Relaxed structures: PbSnO3/PbHfO3 on LaInO3(001)

Each layer is strained to the substrate's lattice, and an alloy is one ordered cell. In a superlattice, the layers' middles were held while the interfaces relaxed.

Bulk PbHfO3, strained in its (001) plane, started from a⁻a⁻c⁻ tilts (PbHfO3), relaxed in r2SCAN:
{"group": "C2/c", "cell": {"a": 10.037, "b": 5.839, "c": 5.839, "beta": 125.56}, "sites": [["Hf", "4c", 0.25, 0.25, 0], ["O", "4e", 0, 0.1801, 0.75], ["O", "8f", 0.2086, 0.4997, 0.7083], ["Pb", "4e", 0, 0.266, 0.25]]}
